Relaxed surfaces of Zn2Ga2O5 (P63/mmc)

Miller indices refer to the conventional cell with roughly a = 3.2 Å, c = 22.4 Å. A slab's termination, or an adsorbate's site, needn't be the most stable one. Unless it was free, the lattice is the bulk crystal's, which may come from another functional.

A (10-10) slab (16 Ga, 40 O and 16 Zn atoms), relaxed in r2SCAN:
72
Lattice="3.1773 0 0 0 22.4099 0 0 0 24.0293" pbc="T T F"
O 0 16.807 6.63
Zn 0 13.79 7.127
Zn 0 19.825 7.127
O 0 11.893 7.266
O 0 21.722 7.266
Ga 1.589 16.807 7.443
O 1.589 3.784 7.731
O 1.589 7.421 7.731
O 1.589 14.639 7.657
O 1.589 18.976 7.657
Ga 1.589 5.602 7.996
Ga 1.589 0.021 8.2
Ga 1.589 11.184 8.2
Zn 0 3.125 8.704
Zn 0 8.08 8.704
O 0 1.119 8.999
O 0 5.602 8.988
O 0 10.086 8.999
O 1.589 16.807 9.372
Zn 1.589 14.131 9.615
Zn 1.589 19.484 9.615
O 1.589 12.144 9.85
O 1.589 21.471 9.85
Ga 0 16.807 10.35
O 0 14.809 10.485
O 0 18.806 10.485
Ga 0 0.087 10.735
O 0 3.615 10.705
O 0 7.59 10.705
Ga 0 11.118 10.735
Ga 0 5.602 10.827
O 1.589 0.992 11.622
Zn 1.589 2.977 11.639
Zn 1.589 8.228 11.639
O 1.589 10.213 11.622
O 1.589 5.602 11.802
O 0 16.807 12.227
O 0 12.197 12.407
Zn 0 14.182 12.391
Zn 0 19.433 12.391
O 0 21.418 12.407
Ga 1.589 16.807 13.203
Ga 1.589 11.292 13.294
O 1.589 14.82 13.324
O 1.589 18.795 13.324
Ga 1.589 22.323 13.294
O 1.589 3.604 13.544
O 1.589 7.601 13.544
Ga 1.589 5.602 13.679
O 0 0.939 14.179
O 0 10.266 14.179
Zn 0 2.926 14.415
Zn 0 8.279 14.415
O 0 5.602 14.658
O 1.589 12.324 15.03
O 1.589 16.807 15.041
O 1.589 21.291 15.03
Zn 1.589 14.329 15.325
Zn 1.589 19.285 15.325
Ga 0 11.226 15.829
Ga 0 22.389 15.829
Ga 0 16.807 16.033
O 0 14.989 16.299
O 0 18.626 16.299
O 0 3.434 16.373
O 0 7.771 16.373
Ga 0 5.602 16.586
O 1.589 0.688 16.763
O 1.589 10.517 16.763
Zn 1.589 2.585 16.903
Zn 1.589 8.62 16.903
O 1.589 5.602 17.399

A (0001) slab (8 Ga, 20 O and 8 Zn atoms), relaxed in r2SCAN:
36
Lattice="3.1773 0 0 0 5.5033 0 0 0 36.3499" pbc="T T F"
O 1.589 5.049 6.373
Ga 0 5.11 7.154
O 0 5.463 8.947
O 1.589 2.758 8.957
Zn 0 1.902 9.581
Zn 1.589 4.496 9.72
O 0 1.82 11.603
O 1.589 4.601 11.639
Ga 0 0.013 12.582
Ga 1.589 2.737 12.561
O 1.589 0.921 13.53
O 0 3.663 13.513
Zn 1.589 0.918 15.497
Zn 0 3.667 15.479
O 1.589 2.755 16.175
O 0 5.499 16.173
O 1.589 0.917 18.17
Ga 1.589 2.751 18.175
O 0 3.668 18.18
Ga 0 5.503 18.175
O 0 0.003 20.175
O 1.589 2.747 20.176
Zn 1.589 0.915 20.871
Zn 0 3.67 20.853
O 1.589 0.911 22.837
O 0 3.673 22.819
Ga 1.589 2.764 23.767
Ga 0 5.489 23.789
O 0 1.849 24.711
O 1.589 4.571 24.747
Zn 0 1.745 26.63
Zn 1.589 4.653 26.769
O 0 0.007 27.393
O 1.589 2.712 27.403
Ga 1.589 2.358 29.196
O 0 2.298 29.977

A (11-22) slab (28 Ga, 70 O and 28 Zn atoms), relaxed in r2SCAN:
126
Lattice="5.5033 0 0 0 22.634 0 0 0 26.2567" pbc="T T F"
O 0.179 3.672 7.308
O 2.216 0.732 7.426
Zn 1.656 2.49 7.485
O 2.094 5.838 7.562
Ga 0.296 5.511 7.659
O 5.413 7.365 7.734
Zn 1.686 8.014 8.154
O 1.653 9.974 8.568
O 0.052 14.86 8.563
O 4.009 11.877 8.73
Ga 3.087 0.125 8.833
Zn 4.701 2.85 8.822
Zn 4.01 13.793 8.814
O 2.807 3.356 8.896
O 3.507 16.879 8.864
O 4.798 0.837 9.019
Ga 0.089 10.908 8.953
Ga 5.317 16.69 8.973
Ga 2.864 5.351 9.138
O 0.09 18.574 9.075
O 4.727 5.276 9.256
Zn 4.68 7.812 9.511
Zn 3.857 19.257 9.501
O 2.811 7.333 9.595
O 3.585 21.221 9.88
Ga 2.798 10.792 10.044
O 4.606 9.745 10.086
Zn 0.946 13.928 10.129
O 2.823 14.432 10.186
O 1.048 11.889 10.262
O 1.942 0.602 10.393
Ga 2.722 16.48 10.439
Ga 0.121 22.533 10.355
Zn 1.963 2.644 10.513
O 0.071 3.129 10.624
O 0.876 16.416 10.55
O 1.986 5.067 10.833
Zn 0.88 19.076 10.816
Ga 0.109 5.105 10.878
O 2.728 18.507 10.87
O 0.072 7.052 11.138
Zn 1.918 7.734 11.269
O 0.88 21.051 11.358
O 1.852 9.686 11.522
Ga 2.761 21.903 11.626
Ga 0.011 10.605 11.693
O 3.7 11.579 11.716
Zn 3.626 13.558 11.793
O 5.48 14.228 11.847
O 4.615 0.35 11.907
O 3.568 16.204 12.112
Ga 5.432 16.206 12.126
Zn 4.669 2.34 12.171
O 2.812 2.93 12.238
O 5.459 18.207 12.363
Ga 2.827 4.901 12.508
O 4.699 4.863 12.502
Zn 3.616 18.837 12.576
O 2.801 6.844 12.788
Zn 4.675 7.468 12.842
O 4.61 9.434 13.013
O 3.663 20.797 12.963
Ga 2.752 10.425 13.128
Ga 0 21.742 13.128
O 0.893 11.416 13.243
O 1.841 0.053 13.294
Zn 0.828 13.382 13.414
O 2.703 14.006 13.468
Zn 1.887 2.013 13.681
Ga 2.676 15.949 13.749
O 0.805 15.987 13.755
O 0.044 2.643 13.894
O 2.691 17.92 14.018
Ga 0.071 4.644 14.131
O 1.935 4.646 14.145
Zn 0.834 18.51 14.086
O 0.889 20.5 14.35
O 0.023 6.622 14.41
Zn 1.878 7.292 14.464
O 1.803 9.271 14.541
Ga 5.492 10.245 14.563
Ga 2.742 21.581 14.631
O 3.652 11.164 14.735
O 4.624 22.433 14.899
Zn 3.585 13.116 14.988
O 5.431 13.798 15.119
Zn 4.623 1.774 15.441
O 2.775 2.343 15.387
Ga 5.394 15.745 15.378
O 3.517 15.783 15.423
O 5.432 17.721 15.633
O 4.628 4.434 15.706
Zn 3.54 18.205 15.744
Ga 2.781 4.37 15.818
O 3.561 20.248 15.864
Ga 5.382 20.951 15.901
O 4.455 8.961 15.995
O 2.68 6.418 16.07
Zn 4.558 6.922 16.128
Ga 2.705 10.058 16.213
O 0.897 11.105 16.171
O 1.918 22.263 16.377
Zn 0.823 13.038 16.746
O 2.692 13.517 16.662
Zn 1.647 1.593 16.756
O 0.776 15.574 17.001
Ga 2.639 15.499 17.119
O 5.413 2.276 17.181
O 0.705 20.013 17.238
Ga 0.186 4.16 17.283
Ga 5.415 9.942 17.304
O 1.996 3.971 17.392
Zn 1.493 7.057 17.443
O 2.696 17.493 17.361
Zn 0.802 18 17.434
Ga 2.416 20.724 17.423
O 1.494 8.973 17.527
O 5.451 5.99 17.694
O 3.85 10.876 17.688
Zn 3.818 12.836 18.103
O 0.09 13.485 18.523
Ga 5.207 15.339 18.598
O 3.409 15.012 18.695
Zn 3.847 18.36 18.771
O 3.287 20.118 18.831
O 5.325 17.178 18.949

A (11-20) slab (28 Ga, 70 O and 28 Zn atoms), relaxed in r2SCAN:
126
Lattice="5.5033 0 0 0 22.4099 0 0 0 23.4719" pbc="T T F"
O 5.352 3.741 6.721
O 1.932 5.602 6.746
O 5.352 7.464 6.721
O 0.151 14.946 6.721
O 3.571 16.807 6.746
O 0.151 18.669 6.721
Ga 0.119 5.602 6.885
Ga 5.384 16.807 6.885
Zn 1.503 2.876 7.085
Zn 1.503 8.329 7.085
Zn 4 14.081 7.085
Zn 4 19.534 7.085
O 1.57 0.94 7.218
O 1.57 10.265 7.218
O 3.934 12.145 7.218
O 3.934 21.47 7.218
Ga 0 0 7.536
Ga 0 11.205 7.536
Zn 4.54 3.069 8.423
Ga 2.717 5.602 8.371
Zn 4.54 8.136 8.423
Zn 0.963 14.274 8.423
Ga 2.787 16.807 8.371
Zn 0.963 19.341 8.423
O 2.664 3.557 8.453
O 4.574 5.602 8.505
O 2.664 7.648 8.453
O 2.839 14.762 8.453
O 0.93 16.807 8.505
O 2.839 18.853 8.453
Ga 2.752 0 8.64
Ga 2.752 11.205 8.64
O 4.526 1.071 8.766
O 4.526 10.134 8.766
O 0.977 12.276 8.766
O 0.977 21.339 8.766
Zn 1.835 2.936 10.134
O 5.488 3.61 10.088
Ga 0.015 5.602 10.103
O 1.883 5.602 10.078
O 5.488 7.595 10.088
Zn 1.835 8.269 10.134
Zn 3.669 14.14 10.134
O 0.015 14.815 10.088
O 3.62 16.807 10.078
Ga 5.488 16.807 10.103
O 0.015 18.8 10.088
Zn 3.669 19.474 10.134
O 1.825 0.957 10.213
O 1.825 10.248 10.213
O 3.678 12.162 10.213
O 3.678 21.453 10.213
Ga 0 0 10.291
Ga 0 11.205 10.291
Ga 2.752 0 11.736
O 4.603 0.996 11.736
Zn 4.609 2.977 11.736
O 2.743 3.609 11.736
Ga 2.756 5.602 11.736
O 4.62 5.602 11.736
O 2.743 7.596 11.736
Zn 4.609 8.228 11.736
O 4.603 10.209 11.736
Ga 2.752 11.205 11.736
O 0.9 12.201 11.736
Zn 0.895 14.182 11.736
O 2.76 14.814 11.736
O 0.883 16.807 11.736
Ga 2.747 16.807 11.736
O 2.76 18.801 11.736
Zn 0.895 19.433 11.736
O 0.9 21.414 11.736
Ga 0 0 13.181
Ga 0 11.205 13.181
O 1.825 0.957 13.259
Zn 1.835 2.936 13.338
Zn 1.835 8.269 13.338
O 1.825 10.248 13.259
O 3.678 12.162 13.259
Zn 3.669 14.14 13.338
Zn 3.669 19.474 13.338
O 3.678 21.453 13.259
O 5.488 3.61 13.384
Ga 0.015 5.602 13.369
O 1.883 5.602 13.394
O 5.488 7.595 13.384
O 0.015 14.815 13.384
O 3.62 16.807 13.394
Ga 5.488 16.807 13.369
O 0.015 18.8 13.384
O 4.526 1.071 14.706
O 4.526 10.134 14.706
O 0.977 12.276 14.706
O 0.977 21.339 14.706
Ga 2.752 0 14.832
Ga 2.752 11.205 14.832
Zn 4.54 3.069 15.049
O 2.664 3.557 15.019
O 4.574 5.602 14.967
O 2.664 7.648 15.019
Zn 4.54 8.136 15.049
Zn 0.963 14.274 15.049
O 2.839 14.762 15.019
O 0.93 16.807 14.967
O 2.839 18.853 15.019
Zn 0.963 19.341 15.049
Ga 2.717 5.602 15.101
Ga 2.787 16.807 15.101
Ga 0 0 15.936
Ga 0 11.205 15.936
O 1.57 0.94 16.254
O 1.57 10.265 16.254
O 3.934 12.145 16.254
O 3.934 21.47 16.254
Zn 1.503 2.876 16.387
Zn 1.503 8.329 16.387
Zn 4 14.081 16.387
Zn 4 19.534 16.387
Ga 0.119 5.602 16.587
Ga 5.384 16.807 16.587
O 1.932 5.602 16.726
O 3.571 16.807 16.726
O 5.352 3.741 16.751
O 5.352 7.464 16.751
O 0.151 14.946 16.751
O 0.151 18.669 16.751

A (10-12) slab (16 Ga, 40 O and 16 Zn atoms), relaxed in r2SCAN with the first 26 atoms held:
72
Lattice="3.1773 0 0 0 23.0757 0 0 0 25.5832" pbc="T T F"
O 0 11.367 10.791
O 0 4.566 11.01
Zn 0 13.276 11.26
Ga 1.589 10.225 11.455
Ga 0 21.763 11.455
Zn 0 7.175 11.651
O 0 15.885 11.901
O 0 9.084 12.12
O 0 2.186 12.314
O 1.589 13.723 12.314
Zn 0 18.494 12.541
O 1.589 22.467 12.573
Ga 0 4.128 12.792
Ga 1.589 15.666 12.792
Zn 1.589 1.301 13.042
O 0 20.403 13.01
O 0 6.071 13.269
O 1.589 17.609 13.269
O 1.589 10.711 13.464
O 1.589 3.91 13.682
Zn 1.589 12.62 13.932
Ga 0 9.569 14.128
Ga 1.589 21.107 14.128
Zn 1.589 6.518 14.323
O 1.589 15.229 14.573
O 1.589 8.428 14.792
O 0 3.637 6.789
Zn 1.589 2.599 7.42
Ga 0 5.376 7.365
O 0 7.247 7.541
O 1.589 0.667 7.625
O 1.589 5.288 8.338
O 1.589 11.783 8.278
Zn 1.589 7.642 8.645
Zn 1.589 13.605 8.763
Ga 0 10.796 8.961
Ga 1.589 22.914 9.141
O 1.589 16.662 9.207
O 1.589 9.582 9.478
O 0 14.31 9.527
O 1.589 2.922 9.553
Ga 0 16.342 9.991
Zn 1.589 19.189 9.988
Ga 1.589 4.851 10.091
O 0 0.159 10.183
O 1.589 21.144 10.225
Zn 0 2.221 10.347
O 1.589 6.777 10.549
O 0 18.414 10.578
O 1.589 1.381 15.005
O 0 13.017 15.034
Zn 1.589 17.573 15.236
O 1.589 19.636 15.4
O 0 21.727 15.358
Ga 0 14.944 15.493
Zn 0 0.606 15.595
Ga 1.589 3.453 15.593
O 0 16.873 16.03
O 1.589 5.485 16.056
O 0 10.213 16.106
O 0 3.133 16.376
Ga 0 19.957 16.442
Ga 1.589 8.999 16.622
Zn 0 6.19 16.82
Zn 0 12.152 16.938
O 0 14.506 17.246
O 0 8.012 17.306
O 1.589 12.548 18.042
O 0 19.128 17.958
Ga 1.589 14.419 18.218
Zn 0 17.196 18.163
O 1.589 16.158 18.794

A (10-13) slab (16 Ga, 40 O and 16 Zn atoms), relaxed in r2SCAN with the first 35 atoms held:
72
Lattice="3.1773 0 0 1.5887 23.882 0 0 0 26.3066" pbc="T T F"
O 3.177 13.894 10.899
Ga 1.589 21.98 10.945
O 1.589 6.183 10.991
O 3.177 3.989 11.16
Ga 3.177 15.771 11.59
O 3.177 10.772 11.704
Zn 1.589 18.609 11.658
Zn 3.177 6.51 12.089
O 3.177 22.554 12.134
O 3.177 1.478 12.19
Ga 1.589 9.563 12.236
O 3.177 17.649 12.282
O 1.589 20.454 12.338
Zn 3.177 12.617 12.383
Zn 1.589 0.517 12.814
O 3.177 8.355 12.768
Ga 3.177 3.355 12.881
O 3.177 15.137 13.312
O 1.589 12.943 13.481
Ga 3.177 21.029 13.527
O 3.177 5.232 13.573
O 1.589 3.038 13.742
Ga 1.589 14.82 14.173
Zn 3.177 17.658 14.24
O 1.589 9.821 14.286
Zn 1.589 5.559 14.671
O 1.589 21.603 14.716
O 1.589 0.527 14.772
Ga 3.177 8.612 14.818
O 1.589 16.698 14.864
O 3.177 19.503 14.92
Zn 1.589 11.666 14.965
O 1.589 7.403 15.35
Zn 1.589 23.448 15.396
Ga 1.589 2.404 15.464
O 3.177 3.58 6.867
O 1.589 0.536 7.378
Zn 1.589 2.477 7.366
Ga 3.177 5.244 7.646
O 3.177 7.077 8.052
O 1.589 5.034 8.592
Ga 3.177 23.437 8.808
Zn 1.589 7.373 9.184
O 1.589 11.616 9.332
Zn 3.177 19.667 9.285
O 1.589 2.541 9.522
O 1.589 18.933 9.71
O 3.177 21.609 9.686
Ga 3.177 10.542 9.818
O 1.589 23.643 9.875
Zn 1.589 13.462 9.981
Zn 3.177 1.76 10.234
O 1.589 9.208 10.182
Ga 1.589 4.372 10.273
O 1.589 15.965 10.744
Ga 1.589 20.031 15.837
O 3.177 11.927 16.15
O 1.589 14.452 16.117
O 1.589 4.337 16.221
O 3.177 2.082 16.315
O 3.177 8.801 16.863
Ga 3.177 15.173 16.928
Zn 3.177 4.712 17.137
Ga 1.589 7.515 17.227
O 1.589 19.665 17.527
Ga 1.589 12.847 17.634
Zn 1.589 17.818 17.612
Zn 3.177 10.518 17.682
O 3.177 16.781 17.702
O 3.177 6.504 17.818
O 3.177 13.782 18.164
O 1.589 11.226 18.453
